Relaxed structures: F-43m GaSb(110) on P2/c ScNbO4(110)

3 cells of GaSb(110) on 2 of ScNbO4(110), with [1-12] along [1-10]; the film is strained by −0.4% and −3.9% in the plane and +1.2% along its normal. The learned potential PET-MAD placed the film on the substrate, for up to three pairs of terminations. DFT then relaxed up to 6 Å on each side of the interface, with the rest of the substrate held and the rest of the film rigid, and the same atoms of each slab alone.

The interface (33 Ga, 20 Nb, 80 O, 33 Sb and 20 Sc atoms), relaxed in r2SCAN+rVV10:
186
Lattice="-0.0962 7.4417 0 -10.1778 0 0 0 0 56" pbc="T T F"
O -6.346 0.839 6.845
O -1.257 0.839 6.845
O -5.863 4.289 6.901
O -0.774 4.289 6.901
Sc -6.095 6.288 7.482
Sc -1.007 6.288 7.482
Nb -6.355 2.581 7.577
Nb -1.267 2.581 7.577
O -8.081 2.981 7.97
O -2.992 2.981 7.97
O -9.42 6.882 8.079
O -4.331 6.882 8.079
O -5.469 2.303 9.218
O -0.38 2.303 9.218
O -7.075 5.982 9.212
O -1.986 5.982 9.212
Sc -8.775 3.164 9.844
Sc -3.687 3.164 9.844
Nb -8.751 6.907 9.793
Nb -3.662 6.907 9.793
O -7.917 1.176 10.044
O -2.828 1.176 10.044
O -9.678 4.988 10.079
O -4.59 4.988 10.079
O -7.025 3.673 10.918
O -1.936 3.673 10.918
O -5.284 7.287 10.869
O -0.195 7.287 10.869
Sc -6.198 1.618 11.137
Sc -1.109 1.618 11.137
Nb -6.206 5.343 11.146
Nb -1.117 5.343 11.146
O -7.813 6.351 11.652
O -2.724 6.351 11.652
O -9.569 2.643 11.772
O -4.48 2.643 11.772
O -5.443 5.283 12.858
O -0.355 5.283 12.858
O -7.155 1.581 12.953
O -2.066 1.581 12.953
Nb -8.761 2.604 13.467
Nb -3.672 2.604 13.467
Sc -8.809 6.321 13.471
Sc -3.72 6.321 13.471
O -9.7 0.673 13.724
O -4.611 0.673 13.724
O -7.988 4.303 13.69
O -2.899 4.303 13.69
O -5.278 2.946 14.56
O -0.19 2.946 14.56
O -7.086 6.758 14.594
O -1.998 6.758 14.594
Nb -6.217 1.015 14.817
Nb -1.128 1.015 14.817
Sc -6.265 4.74 14.814
Sc -1.176 4.74 14.814
O -7.823 2.038 15.332
O -2.734 2.038 15.332
O -9.631 5.778 15.426
O -4.542 5.778 15.426
O -5.443 0.959 16.53
O -0.354 0.959 16.53
O -7.251 4.699 16.624
O -2.163 4.699 16.624
Sc -8.809 1.997 17.142
Sc -3.72 1.997 17.142
Nb -8.857 5.722 17.139
Nb -3.769 5.722 17.139
O -9.796 3.791 17.396
O -4.707 3.791 17.396
O -8.084 7.421 17.362
O -2.995 7.421 17.362
O -5.375 6.064 18.232
O -0.286 6.064 18.232
O -7.086 2.433 18.266
O -1.998 2.433 18.266
Sc -6.265 0.416 18.485
Sc -1.176 0.416 18.485
Nb -6.313 4.132 18.489
Nb -1.224 4.132 18.489
O -7.919 5.156 19.003
O -2.83 5.156 19.003
O -9.631 1.454 19.098
O -4.542 1.454 19.098
O -5.521 4.077 20.185
O -0.465 4.074 20.203
O -7.194 0.42 20.327
O -2.153 0.366 20.29
Nb -8.852 1.365 20.817
Nb -3.717 1.375 20.776
Sc -8.92 5.065 20.831
Sc -3.806 5.175 20.797
O -8.069 3.061 21.039
O -3.024 3.113 20.98
O -4.818 6.97 20.998
O -9.866 6.864 21.097
O -0.281 1.715 21.894
O -7.223 5.524 21.925
O -2.138 5.549 22.043
O -5.198 1.804 22.128
Sc -1.318 3.491 22.115
Sc -6.324 3.564 22.132
Nb -6.377 7.179 22.186
Nb -1.264 7.243 22.266
O -7.894 0.749 22.714
O -2.8 0.811 22.697
O -4.728 4.802 22.655
O -9.803 4.371 22.813
O -2.369 3.369 23.84
O -5.545 7.291 23.829
O -7.311 3.356 23.873
O -0.465 7.206 23.886
Sc -4.164 1.378 24.084
Nb -3.789 4.467 24.276
Nb -8.851 4.12 24.412
Sc -8.722 0.389 24.513
O -8.314 5.862 24.626
O -4.883 3.134 24.848
O -9.367 2.186 25.261
O -3.441 5.795 25.506
Sb -2.708 1.678 26.771
Sb -6.45 7.14 26.885
Ga -0.152 2.137 26.967
Sb -9.893 4.669 27.095
Ga -3.821 6.748 27.114
Ga -7.315 4.788 27.554
Ga -3.513 2.923 28.995
Ga -6.97 0.64 29.237
Sb -9.546 0.817 29.163
Sb -6.134 3.131 29.191
Sb -2.918 5.483 29.218
Ga -0.352 5.832 29.357
Sb -2.818 1.878 31.335
Ga -0.228 1.937 31.377
Sb -9.598 4.431 31.376
Ga -6.989 4.375 31.371
Ga -3.669 6.809 31.372
Sb -6.25 6.882 31.402
Sb -9.565 0.673 33.557
Ga -6.974 0.655 33.556
Ga -3.614 3.136 33.556
Sb -6.205 3.154 33.557
Sb -2.844 5.634 33.557
Ga -0.253 5.616 33.556
Sb -2.796 1.913 35.743
Ga -0.205 1.895 35.742
Sb -9.614 4.394 35.743
Ga -7.022 4.376 35.742
Sb -6.253 6.874 35.743
Ga -3.662 6.857 35.742
Sb -9.565 0.673 37.929
Ga -6.974 0.655 37.928
Ga -3.614 3.136 37.928
Sb -6.205 3.154 37.929
Sb -2.844 5.634 37.929
Ga -0.253 5.616 37.928
Sb -2.796 1.913 40.115
Ga -0.205 1.895 40.114
Sb -9.614 4.394 40.115
Ga -7.022 4.376 40.114
Sb -6.253 6.874 40.115
Ga -3.662 6.857 40.114
Sb -9.565 0.673 42.301
Ga -6.974 0.655 42.3
Ga -3.614 3.136 42.3
Sb -6.205 3.154 42.301
Sb -2.844 5.634 42.301
Ga -0.253 5.616 42.3
Sb -2.808 1.936 44.508
Ga -0.21 1.91 44.465
Sb -9.625 4.416 44.508
Ga -7.027 4.391 44.465
Sb -6.264 6.897 44.508
Ga -3.666 6.871 44.465
Sb -9.556 0.668 46.626
Sb -6.196 3.148 46.626
Sb -2.835 5.629 46.626
Ga -6.948 0.632 46.775
Ga -3.587 3.113 46.775
Ga -0.227 5.593 46.775
Ga -0.498 2.274 48.336
Ga -7.315 4.754 48.336
Ga -3.955 7.235 48.336
Sb -2.946 2.085 49.152
Sb -9.763 4.566 49.152
Sb -6.403 7.046 49.152

The strained slab of F-43m GaSb(110) alone (33 Ga and 33 Sb atoms), relaxed in r2SCAN+rVV10:
66
Lattice="-0.0962 7.4417 0 -10.1778 0 0 0 0 35.84" pbc="T T F"
Sb -2.907 2.143 6.699
Sb -9.725 4.624 6.699
Sb -6.364 7.104 6.699
Ga -0.451 2.317 7.493
Ga -7.268 4.798 7.494
Ga -3.907 7.279 7.493
Ga -6.91 0.681 9.08
Ga -3.549 3.162 9.08
Ga -0.189 5.642 9.08
Sb -9.514 0.716 9.222
Sb -6.153 3.197 9.221
Sb -2.793 5.678 9.222
Sb -2.766 1.99 11.334
Sb -9.583 4.471 11.334
Sb -6.223 6.951 11.334
Ga -0.169 1.963 11.39
Ga -6.986 4.443 11.39
Ga -3.626 6.924 11.39
Sb -9.522 0.727 13.549
Ga -6.931 0.709 13.548
Sb -6.162 3.207 13.549
Ga -3.57 3.189 13.548
Sb -2.801 5.688 13.549
Ga -0.21 5.67 13.548
Ga -0.162 1.949 15.734
Sb -2.753 1.967 15.735
Sb -9.57 4.447 15.735
Ga -6.979 4.43 15.734
Sb -6.21 6.928 15.735
Ga -3.618 6.91 15.734
Sb -9.522 0.727 17.921
Ga -6.931 0.709 17.92
Sb -6.162 3.207 17.921
Ga -3.57 3.189 17.92
Sb -2.801 5.688 17.921
Ga -0.21 5.67 17.92
Ga -0.162 1.949 20.106
Sb -2.753 1.967 20.107
Sb -9.57 4.447 20.107
Ga -6.979 4.43 20.106
Sb -6.21 6.928 20.107
Ga -3.618 6.91 20.106
Sb -9.522 0.727 22.293
Ga -6.931 0.709 22.292
Sb -6.162 3.207 22.293
Ga -3.57 3.189 22.292
Sb -2.801 5.688 22.293
Ga -0.21 5.67 22.292
Sb -2.764 1.989 24.499
Ga -0.166 1.964 24.457
Ga -6.984 4.444 24.457
Sb -9.582 4.47 24.499
Ga -3.623 6.925 24.457
Sb -6.221 6.95 24.499
Sb -9.513 0.721 26.618
Sb -6.153 3.202 26.618
Sb -2.792 5.682 26.618
Ga -6.905 0.686 26.767
Ga -3.544 3.166 26.767
Ga -0.184 5.647 26.767
Ga -0.455 2.327 28.327
Ga -7.272 4.808 28.327
Ga -3.912 7.288 28.327
Sb -2.903 2.139 29.144
Sb -9.72 4.619 29.144
Sb -6.36 7.1 29.144
